Relaxed structures from a DFT study of these cases:
- the reaction Cu* + Hhfac(g) → Cu(hfac)* + H* (on O) at a top Cu atom (originally bonded to 3 O) on bare CuO(111)
- a top Cu atom (originally bonded to 3 O) carrying 1 hfac (the surface has 1 H on its O atoms) on bare CuO(111)

They can include metastable forms and reference structures, such as a clean host or a free molecule. Learned potentials proposed many of the starting structures, and made any amorphous part.

A slab (C5Cu64F6H2O66), relaxed in r2SCAN+rVV10 with the first 32 atoms held:
143
Lattice="11.4928 0 0 -4.6043 12.0532 0 0 0 27.5" pbc="T T F"
O -0.957 4.084 6
O 1.908 4.104 6.036
O 4.789 4.084 6
O 7.654 4.104 6.036
O -3.258 10.11 6.002
O -0.391 10.13 6.024
O 2.489 10.11 6.002
O 5.355 10.13 6.024
Cu 0.477 5.282 6.406
Cu 3.379 5.284 6.414
Cu 6.224 5.282 6.406
Cu 9.125 5.284 6.414
Cu -1.823 11.306 6.404
Cu 1.077 11.31 6.412
Cu 3.924 11.306 6.404
Cu 6.823 11.31 6.412
Cu 1.653 2.388 6.542
Cu 4.533 2.367 6.522
Cu 7.399 2.388 6.542
Cu 10.28 2.367 6.522
Cu -0.644 8.418 6.542
Cu 2.236 8.392 6.523
Cu 5.103 8.418 6.542
Cu 7.982 8.392 6.523
O 1.373 0.529 6.86
O 4.236 0.52 6.859
O 7.12 0.529 6.86
O 9.982 0.52 6.859
O 1.934 6.548 6.859
O 7.68 6.548 6.859
O -0.93 6.558 6.861
O 4.816 6.558 6.861
O 4.582 2.593 8.436
O 10.327 2.571 8.444
O 2.29 8.607 8.441
O 8.038 8.606 8.441
O 1.687 2.556 8.467
O 7.428 2.552 8.47
O -0.607 8.587 8.463
O 5.138 8.582 8.466
Cu 1.398 0.706 8.825
Cu 7.138 0.702 8.834
Cu 10.011 0.733 8.817
Cu 4.269 0.755 8.801
Cu -0.884 6.745 8.829
Cu 4.864 6.742 8.833
Cu 1.988 6.777 8.82
Cu 7.738 6.776 8.822
Cu 0.272 3.783 8.886
Cu 3.122 3.772 8.867
Cu 6.021 3.789 8.893
Cu 8.867 3.761 8.867
Cu -2.02 9.806 8.901
Cu 0.827 9.788 8.879
Cu 3.722 9.8 8.908
Cu 6.574 9.779 8.885
O 1.704 4.971 9.349
O -0.587 10.996 9.342
O -1.186 4.945 9.351
O 4.562 4.95 9.371
O 7.458 4.969 9.353
O -3.484 10.955 9.379
O 2.265 10.953 9.393
O 5.156 10.974 9.377
O 1.431 1.025 10.742
O 4.279 1.027 10.728
O -0.796 7.056 10.749
O 7.166 1.019 10.757
O 10.025 0.984 10.757
O 2.057 7.03 10.766
O 7.802 7.034 10.767
O 4.95 7.059 10.765
Cu -0.036 2.176 11.199
Cu 2.867 2.215 11.23
Cu 5.712 2.193 11.215
Cu 8.609 2.192 11.233
Cu -1.122 5.25 11.269
Cu 1.747 5.214 11.282
Cu 7.502 5.219 11.287
Cu 4.63 5.265 11.292
Cu -2.256 8.221 11.265
Cu 0.643 8.24 11.273
Cu 3.488 8.211 11.256
Cu 6.393 8.233 11.287
Cu 5.192 11.223 11.312
Cu -3.446 11.277 11.295
Cu -0.563 11.267 11.269
Cu 2.316 11.268 11.318
O 10.044 3.401 11.63
O 1.395 3.38 11.663
O 4.303 3.428 11.662
O 7.155 3.386 11.668
O -0.814 9.432 11.691
O 2.099 9.423 11.75
O 7.808 9.44 11.747
O 4.921 9.382 11.769
O -1.08 5.398 13.236
O 1.801 5.398 13.236
O 7.562 5.418 13.246
O -3.434 11.536 13.23
O -0.545 11.577 13.167
O 4.678 5.48 13.276
O 2.325 11.499 13.263
O 5.247 11.527 13.267
Cu 1.459 3.577 13.581
Cu 4.372 3.611 13.587
Cu 7.227 3.591 13.592
Cu 10.11 3.564 13.561
Cu -0.83 9.702 13.611
Cu -0.222 0.718 13.71
Cu 2.627 0.73 13.683
Cu 5.513 0.726 13.706
Cu 8.363 0.708 13.713
Cu -2.474 6.68 13.671
Cu 0.356 6.659 13.651
Cu 3.228 6.667 13.704
Cu 6.157 6.675 13.72
Cu -3.572 9.647 13.676
Cu 1.955 9.637 13.675
Cu 4.981 9.74 13.696
O -1.036 7.863 13.963
O 4.086 1.915 14.107
O 9.852 1.863 14.115
O 1.812 7.813 14.059
O 7.589 7.854 14.063
O 1.194 1.887 14.162
O 6.959 1.897 14.155
O 4.714 7.952 14.352
O -2.211 10.022 15.24
O 0.651 10.039 15.236
H 4.684 7.957 15.319
C -2 9.423 16.331
C 0.463 9.418 16.316
F 2.845 9.328 16.473
F 7.122 9.443 16.591
C -0.766 9.147 16.919
F 1.747 7.576 17.132
F 8.155 7.594 17.067
C -3.242 8.932 17.1
C 1.711 8.914 17.066
H -0.763 8.642 17.875
F 1.724 9.378 18.326
F -3.177 9.297 18.391

A slab (C5Cu64F6H2O66), relaxed in r2SCAN+rVV10 with the first 32 atoms held:
143
Lattice="11.4928 0 0 -4.6043 12.0532 0 0 0 27.5" pbc="T T F"
O -0.957 4.084 6
O 1.908 4.104 6.036
O 4.789 4.084 6
O 7.654 4.104 6.036
O -3.258 10.11 6.002
O -0.391 10.13 6.024
O 2.489 10.11 6.002
O 5.355 10.13 6.024
Cu 0.477 5.282 6.406
Cu 3.379 5.284 6.414
Cu 6.224 5.282 6.406
Cu 9.125 5.284 6.414
Cu -1.823 11.306 6.404
Cu 1.077 11.31 6.412
Cu 3.924 11.306 6.404
Cu 6.823 11.31 6.412
Cu 1.653 2.388 6.542
Cu 4.533 2.367 6.522
Cu 7.399 2.388 6.542
Cu 10.28 2.367 6.522
Cu -0.644 8.418 6.542
Cu 2.236 8.392 6.523
Cu 5.103 8.418 6.542
Cu 7.982 8.392 6.523
O 1.373 0.529 6.86
O 4.236 0.52 6.859
O 7.12 0.529 6.86
O 9.982 0.52 6.859
O 1.934 6.548 6.859
O 7.68 6.548 6.859
O -0.93 6.558 6.861
O 4.816 6.558 6.861
O 4.585 2.577 8.444
O 10.337 2.581 8.44
O 2.286 8.606 8.441
O 8.035 8.611 8.438
O 7.437 2.55 8.47
O 1.692 2.568 8.462
O -0.611 8.585 8.467
O 5.135 8.585 8.466
Cu 1.407 0.719 8.814
Cu 4.277 0.736 8.822
Cu 7.151 0.7 8.831
Cu 10.026 0.74 8.812
Cu -0.892 6.744 8.83
Cu 4.858 6.745 8.832
Cu 1.986 6.777 8.824
Cu 7.728 6.78 8.817
Cu 0.28 3.791 8.889
Cu 3.128 3.77 8.871
Cu 6.025 3.781 8.889
Cu 8.872 3.764 8.862
Cu -2.024 9.808 8.901
Cu 0.823 9.784 8.885
Cu 3.721 9.802 8.906
Cu 6.57 9.787 8.877
O 7.459 4.969 9.345
O -3.484 10.97 9.35
O -1.184 4.945 9.358
O 4.569 4.946 9.359
O 1.715 4.973 9.366
O -0.589 10.982 9.383
O 2.261 10.954 9.381
O 5.153 10.984 9.371
O 1.458 1.045 10.724
O 10.065 1.001 10.746
O 4.309 0.99 10.765
O 7.207 1.004 10.756
O 2.036 7.036 10.776
O 7.777 7.038 10.755
O -0.822 7.054 10.757
O 4.927 7.061 10.76
Cu 0.004 2.192 11.207
Cu 2.898 2.206 11.235
Cu 5.746 2.17 11.212
Cu 8.643 2.196 11.215
Cu -1.109 5.246 11.273
Cu 1.77 5.23 11.306
Cu 7.513 5.217 11.28
Cu 4.645 5.25 11.276
Cu -2.284 8.222 11.251
Cu 0.615 8.235 11.266
Cu 3.47 8.219 11.268
Cu 6.365 8.244 11.278
Cu -0.538 11.231 11.329
Cu 5.188 11.246 11.305
Cu -3.428 11.296 11.257
Cu 2.337 11.253 11.308
O 4.339 3.403 11.643
O 10.075 3.4 11.644
O 1.441 3.4 11.687
O 7.181 3.375 11.658
O 2.044 9.412 11.723
O 7.797 9.458 11.689
O -0.831 9.401 11.753
O 4.894 9.421 11.76
O -1.038 5.384 13.242
O 4.722 5.399 13.242
O 7.604 5.403 13.238
O -3.378 11.556 13.17
O 5.239 11.554 13.227
O 1.856 5.483 13.282
O -0.478 11.496 13.269
O 2.439 11.517 13.279
Cu 10.122 3.549 13.569
Cu 1.543 3.63 13.601
Cu 4.415 3.556 13.57
Cu 7.294 3.579 13.581
Cu -3.592 9.668 13.611
Cu -0.17 0.726 13.695
Cu 2.676 0.716 13.689
Cu 5.574 0.693 13.734
Cu 8.432 0.708 13.709
Cu 0.381 6.646 13.711
Cu -2.435 6.67 13.662
Cu 3.357 6.666 13.734
Cu 6.171 6.673 13.658
Cu -0.862 9.65 13.683
Cu 2.151 9.716 13.681
Cu 5.079 9.664 13.676
O 7.635 7.838 13.952
O 1.26 1.924 14.114
O 4.155 1.868 14.139
O 7.046 1.869 14.144
O 9.865 1.859 14.149
O -0.991 7.833 14.089
O 4.764 7.863 14.077
O 1.898 7.922 14.344
O -2.295 10.01 15.228
H 1.876 7.947 15.311
O 6.338 10.011 15.263
C -2.483 9.4 16.318
C 6.546 9.374 16.328
F -0.102 9.393 16.497
F 4.173 9.34 16.586
C 7.787 9.099 16.911
F 5.245 7.51 17.052
C 5.312 8.849 17.09
C -1.225 8.946 17.083
F -1.147 7.61 17.161
H 7.797 8.584 17.862
F -1.24 9.421 18.339
F 5.37 9.209 18.384

A slab (C5Cu64F6H2O66), relaxed in r2SCAN+rVV10 with the first 32 atoms held:
143
Lattice="11.4928 0 0 -4.6043 12.0532 0 0 0 27.5" pbc="T T F"
O -0.957 4.084 6
O 1.908 4.104 6.036
O 4.789 4.084 6
O 7.654 4.104 6.036
O -3.258 10.11 6.002
O -0.391 10.13 6.024
O 2.489 10.11 6.002
O 5.355 10.13 6.024
Cu 0.477 5.282 6.406
Cu 3.379 5.284 6.414
Cu 6.224 5.282 6.406
Cu 9.125 5.284 6.414
Cu -1.823 11.306 6.404
Cu 1.077 11.31 6.412
Cu 3.924 11.306 6.404
Cu 6.823 11.31 6.412
Cu 1.653 2.388 6.542
Cu 4.533 2.367 6.522
Cu 7.399 2.388 6.542
Cu 10.28 2.367 6.522
Cu -0.644 8.418 6.542
Cu 2.236 8.392 6.523
Cu 5.103 8.418 6.542
Cu 7.982 8.392 6.523
O 1.373 0.529 6.86
O 4.236 0.52 6.859
O 7.12 0.529 6.86
O 9.982 0.52 6.859
O 1.934 6.548 6.859
O 7.68 6.548 6.859
O -0.93 6.558 6.861
O 4.816 6.558 6.861
O 4.589 2.579 8.439
O 10.334 2.585 8.441
O 2.28 8.612 8.44
O 8.024 8.61 8.44
O 1.689 2.557 8.466
O 7.44 2.555 8.468
O -0.618 8.583 8.468
O 5.126 8.59 8.464
Cu 1.407 0.706 8.825
Cu 4.279 0.737 8.809
Cu 7.154 0.706 8.831
Cu 10.027 0.747 8.815
Cu -0.896 6.747 8.839
Cu 4.853 6.745 8.825
Cu 1.975 6.78 8.815
Cu 7.727 6.779 8.818
Cu 0.278 3.788 8.891
Cu 3.128 3.765 8.864
Cu 6.026 3.784 8.888
Cu 8.874 3.769 8.87
Cu -2.034 9.801 8.903
Cu 0.818 9.785 8.884
Cu 3.715 9.812 8.901
Cu 6.561 9.791 8.878
O 1.714 4.971 9.347
O 7.459 4.971 9.349
O 4.567 4.945 9.356
O -1.18 4.951 9.37
O -3.491 10.958 9.378
O -0.601 10.976 9.369
O 2.254 10.962 9.386
O 5.149 10.995 9.363
O 1.474 1.023 10.739
O 4.326 0.997 10.735
O 4.92 7.059 10.746
O 7.222 1.017 10.754
O 10.076 1.001 10.755
O 2.012 7.038 10.758
O 7.777 7.039 10.762
O -0.836 7.073 10.777
Cu 0.017 2.183 11.212
Cu 2.915 2.201 11.226
Cu 5.759 2.178 11.207
Cu 8.662 2.199 11.239
Cu 3.455 8.209 11.237
Cu 1.774 5.218 11.279
Cu 7.506 5.218 11.281
Cu -1.106 5.258 11.29
Cu 4.641 5.256 11.276
Cu -2.298 8.229 11.281
Cu 0.606 8.243 11.293
Cu 6.361 8.236 11.269
Cu -0.553 11.238 11.294
Cu 5.207 11.247 11.303
Cu -3.421 11.276 11.294
Cu 2.334 11.272 11.31
O 4.351 3.408 11.644
O 10.098 3.411 11.65
O 1.455 3.383 11.666
O 7.197 3.378 11.664
O 2.055 9.432 11.716
O 4.892 9.414 11.684
O -0.862 9.405 11.828
O 7.775 9.445 11.751
O 1.879 5.422 13.233
O 4.707 5.446 13.241
O 7.563 5.418 13.232
O -3.336 11.526 13.217
O -0.443 11.594 13.181
O -1.034 5.429 13.267
O 2.389 11.481 13.265
O 5.278 11.475 13.254
Cu -1.325 3.565 13.576
Cu 1.545 3.596 13.586
Cu 4.425 3.602 13.571
Cu 7.275 3.586 13.583
Cu 2.096 9.624 13.649
Cu 4.984 9.634 13.599
Cu -0.153 0.704 13.697
Cu 2.696 0.748 13.682
Cu 5.604 0.743 13.693
Cu 8.441 0.679 13.713
Cu -2.483 6.643 13.691
Cu 0.451 6.636 13.705
Cu 3.316 6.716 13.696
Cu 6.144 6.704 13.68
Cu -3.538 9.644 13.676
Cu -0.644 9.766 13.708
O 7.617 7.84 14.04
O 4.176 1.909 14.126
O 7.046 1.89 14.147
O 9.904 1.863 14.091
O 1.87 7.852 14.079
O 4.747 7.911 14.117
O 1.269 1.906 14.151
O -0.989 7.876 14.235
H -1.04 7.972 15.197
O -2.454 9.961 15.355
O 0.36 10.099 15.41
F 6.786 11.234 15.981
C -2.351 10.919 16.165
C 0.097 11.008 16.243
F 2.449 11.371 16.304
C -1.159 11.484 16.624
C -3.659 11.425 16.803
C 1.316 11.602 16.978
F 0.99 0.664 17.125
F 5.798 0.868 17.157
H 3.396 0.244 17.333
F -3.899 10.723 17.923
F 1.435 11.03 18.188

A slab (C5Cu64F6H2O66), relaxed in r2SCAN+rVV10 with the first 32 atoms held:
143
Lattice="11.4928 0 0 -4.6043 12.0532 0 0 0 27.5" pbc="T T F"
O -0.957 4.084 6
O 1.908 4.104 6.036
O 4.789 4.084 6
O 7.654 4.104 6.036
O -3.258 10.11 6.002
O -0.391 10.13 6.024
O 2.489 10.11 6.002
O 5.355 10.13 6.024
Cu 0.477 5.282 6.406
Cu 3.379 5.284 6.414
Cu 6.224 5.282 6.406
Cu 9.125 5.284 6.414
Cu -1.823 11.306 6.404
Cu 1.077 11.31 6.412
Cu 3.924 11.306 6.404
Cu 6.823 11.31 6.412
Cu 1.653 2.388 6.542
Cu 4.533 2.367 6.522
Cu 7.399 2.388 6.542
Cu 10.28 2.367 6.522
Cu -0.644 8.418 6.542
Cu 2.236 8.392 6.523
Cu 5.103 8.418 6.542
Cu 7.982 8.392 6.523
O 1.373 0.529 6.86
O 4.236 0.52 6.859
O 7.12 0.529 6.86
O 9.982 0.52 6.859
O 1.934 6.548 6.859
O 7.68 6.548 6.859
O -0.93 6.558 6.861
O 4.816 6.558 6.861
O 4.578 2.591 8.436
O 10.318 2.58 8.443
O 2.284 8.61 8.441
O 8.029 8.604 8.444
O 1.677 2.552 8.469
O 7.423 2.559 8.47
O -0.612 8.587 8.464
O 5.13 8.589 8.464
Cu 1.391 0.699 8.827
Cu 7.137 0.709 8.832
Cu 10.008 0.743 8.817
Cu 4.266 0.751 8.802
Cu -0.893 6.748 8.83
Cu 4.855 6.746 8.824
Cu 1.977 6.777 8.817
Cu 7.729 6.777 8.828
Cu 0.266 3.783 8.888
Cu 3.113 3.768 8.863
Cu 6.014 3.791 8.891
Cu 8.86 3.768 8.872
Cu -2.027 9.801 8.905
Cu 0.822 9.789 8.879
Cu 3.717 9.81 8.904
Cu 6.565 9.784 8.881
O 1.699 4.968 9.349
O -0.596 10.991 9.347
O -1.192 4.949 9.353
O 4.552 4.95 9.353
O 7.449 4.975 9.368
O -3.489 10.945 9.391
O 2.258 10.961 9.386
O 5.153 10.989 9.368
O 1.427 1.017 10.74
O 4.282 1.02 10.726
O 4.934 7.057 10.748
O 7.169 1.028 10.753
O 10.023 0.999 10.759
O 2.031 7.031 10.758
O 7.786 7.042 10.787
O -0.819 7.063 10.754
Cu -0.033 2.179 11.209
Cu 2.862 2.206 11.222
Cu 5.714 2.193 11.214
Cu 8.608 2.203 11.237
Cu 3.466 8.206 11.241
Cu 1.74 5.218 11.287
Cu 7.486 5.23 11.305
Cu -1.127 5.252 11.269
Cu 4.609 5.257 11.268
Cu -2.272 8.223 11.286
Cu 0.626 8.242 11.277
Cu 6.37 8.238 11.277
Cu 5.185 11.245 11.312
Cu -3.451 11.267 11.301
Cu -0.567 11.263 11.274
Cu 2.31 11.274 11.309
O 4.297 3.414 11.642
O 10.046 3.407 11.633
O 1.401 3.382 11.667
O 7.154 3.398 11.683
O -0.833 9.43 11.717
O 2.082 9.429 11.734
O 4.904 9.408 11.694
O 7.787 9.42 11.821
O -1.078 5.392 13.234
O 1.8 5.428 13.24
O 4.635 5.434 13.23
O -3.402 11.564 13.219
O -0.537 11.583 13.168
O 7.522 5.473 13.277
O 2.322 11.506 13.25
O 5.221 11.476 13.274
Cu 10.105 3.549 13.563
Cu 1.473 3.606 13.588
Cu 4.349 3.587 13.568
Cu 7.229 3.617 13.601
Cu 4.918 9.635 13.607
Cu -0.811 9.705 13.631
Cu -0.221 0.716 13.723
Cu 5.522 0.729 13.705
Cu 8.368 0.693 13.707
Cu 2.632 0.756 13.686
Cu -2.457 6.649 13.698
Cu 0.354 6.679 13.666
Cu 3.24 6.713 13.693
Cu 6.055 6.672 13.691
Cu 1.974 9.646 13.663
Cu -3.514 9.746 13.729
O -1.064 7.867 14.021
O 4.101 1.904 14.145
O 6.967 1.911 14.119
O 9.835 1.859 14.122
O 1.802 7.842 14.06
O 4.694 7.9 14.119
O 1.204 1.915 14.165
O 7.568 7.908 14.268
H 7.536 7.885 15.236
O 0.651 10.092 15.222
O -2.188 10.145 15.277
C 0.49 9.606 16.366
F 2.862 9.494 16.473
C -1.962 9.732 16.454
F 7.249 10.2 16.896
C -0.732 9.472 17.04
F 7.901 8.146 17.127
C 1.749 9.118 17.108
F 1.752 7.784 17.221
C -3.214 9.449 17.294
H -0.716 9.114 18.06
F 1.789 9.63 18.351
F -3.027 9.634 18.598
